Relaxed crystal structures

Na12Si3N8 (C2), relaxed in r2SCAN:
{"group": "C2", "cell": {"a": 11.756, "b": 5.64, "c": 10.517, "beta": 113.72}, "sites": [["Si", "2a", 0, 0, 0], ["Si", "4c", -0.0137, 0.0123, 0.2325], ["N", "4c", 0.9133, 0.1748, 0.069], ["N", "4c", 0.0709, 0.828, 0.1517], ["N", "4c", 0.0909, 0.1895, 0.3669], ["N", "4c", 0.8749, 0.8478, 0.2672], ["Na", "2b", 0, -0.0613, 0.5], ["Na", "2b", 0, 0.4027, 0.5], ["Na", "4c", -0.0289, 0.5122, 0.2222], ["Na", "4c", 0.2076, -0.2024, 0.0014], ["Na", "4c", 0.2447, 1.0427, 0.2898], ["Na", "4c", 0.2456, 0.0112, 0.5888], ["Na", "4c", 0.3648, 0.9229, 0.8724]]}

K2BeSi4 (F-43m), relaxed in r2SCAN:
{"group": "F-43m", "cell": {"a": 8.595}, "sites": [["Be", "4a", 0, 0, 0], ["Si", "16e", 0.1523, 0.1523, 0.1523], ["K", "4b", 0.5, 0.5, 0.5], ["K", "4d", 0.75, 0.75, 0.75]]}

Na2BeSi5 (I-42d), relaxed in r2SCAN:
{"group": "I-42d", "cell": {"a": 5.503, "c": 18.964}, "sites": [["Si", "4a", 0, 0, 0], ["Be", "4b", 0, 0, 0.5], ["Si", "16e", 0.1552, 0.3359, 0.064], ["Na", "8d", 0.6508, 0.25, 0.125]]}

K2BeSi4 (Pmmn), relaxed in r2SCAN:
{"group": "Pmmn", "origin": 2, "cell": {"a": 6.574, "b": 11.098, "c": 5.239}, "sites": [["K", "4e", 0.25, 0.5697, 0.1851], ["Be", "2a", 0.25, 0.25, 0.0163], ["Si", "4e", 0.25, 0.1374, 0.6594], ["Si", "4f", 0.0547, 0.25, 0.3685]]}

K2SiN2 (I-42d), relaxed in r2SCAN:
{"group": "I-42d", "cell": {"a": 8.435, "c": 18.03}, "sites": [["Si", "16e", 0.1218, 0.1245, 0.0574], ["N", "8d", 0.2293, 0.25, 0.125], ["N", "8c", 0, 0, 0.1082], ["N", "16e", 0.2465, -0.0038, 0.0053], ["K", "8d", 0.8199, 0.25, 0.125], ["K", "8c", 0, 0, 0.6408], ["K", "16e", 0.1849, 0.4834, 0.0274]]}

KBeN (I4/mmm), relaxed in r2SCAN:
{"group": "I4/mmm", "cell": {"a": 8.953, "c": 5.601}, "sites": [["Be", "8h", 0.1264, 0.1264, 0], ["N", "8i", 0.2423, 0, 0], ["K", "8j", 0.189, 0.5, 0]]}

Ca4SiN4 (P-43m), relaxed in PBEsol:
{"group": "P-43m", "cell": {"a": 5.01}, "sites": [["Si", "1a", 0, 0, 0], ["N", "4e", 0.2079, 0.2079, 0.2079], ["Ca", "4e", 0.7176, 0.7176, 0.7176]]}

Na8Be6Si41 (Pmm2), relaxed in r2SCAN:
{"group": "Pmm2", "cell": {"a": 10.117, "b": 10.214, "c": 10.186}, "sites": [["Na", "1a", 0, 0, 0], ["Na", "1d", 0.5, 0.5, 0.493], ["Na", "2f", 0.2702, 0.5, 0.0109], ["Na", "2g", 0, 0.2828, 0.4509], ["Na", "1c", 0.5, 0, 0.2391], ["Na", "1c", 0.5, 0, 0.7539], ["Be", "1b", 0, 0.5, 0.2462], ["Be", "2e", 0.2391, 0, 0.4969], ["Be", "2h", 0.5, 0.2521, -0.0027], ["Be", "1a", 0, 0, 0.4973], ["Si", "1b", 0, 0.5, 0.7466], ["Si", "4i", 0.1841, 0.1864, 0.1779], ["Si", "4i", 0.1858, 0.1849, 0.8138], ["Si", "4i", 0.3185, 0.3156, 0.3157], ["Si", "4i", 0.3196, 0.3152, 0.6794], ["Si", "2g", 0, 0.3183, 0.1171], ["Si", "2g", 0, 0.3083, 0.8819], ["Si", "2e", 0.1196, 0, 0.3035], ["Si", "2e", 0.1194, 0, 0.6898], ["Si", "4i", 0.3149, 0.1187, -0.0033], ["Si", "2f", 0.1877, 0.5, 0.3749], ["Si", "2f", 0.1946, 0.5, 0.6115], ["Si", "2h", 0.5, 0.381, 0.1832], ["Si", "2h", 0.5, 0.3817, 0.8122], ["Si", "4i", 0.3799, 0.1816, 0.4972]]}

Li2BeSi5 (P212121), relaxed in r2SCAN:
{"group": "P2_12_12_1", "cell": {"a": 5.293, "b": 5.299, "c": 18.847}, "sites": [["Si", "4a", 0.0197, 0.7421, 0.1249], ["Be", "4a", -0.0111, 0.7676, 0.625], ["Si", "4a", 0.1752, 0.0794, 0.1936], ["Si", "4a", 0.8486, 0.4003, 0.1887], ["Si", "4a", 0.3551, 0.5748, 0.0574], ["Si", "4a", 0.6753, 0.902, 0.0603], ["Li", "4a", 0.6395, 0.037, 0.2704], ["Li", "4a", 0.3125, 0.1123, 0.9779]]}
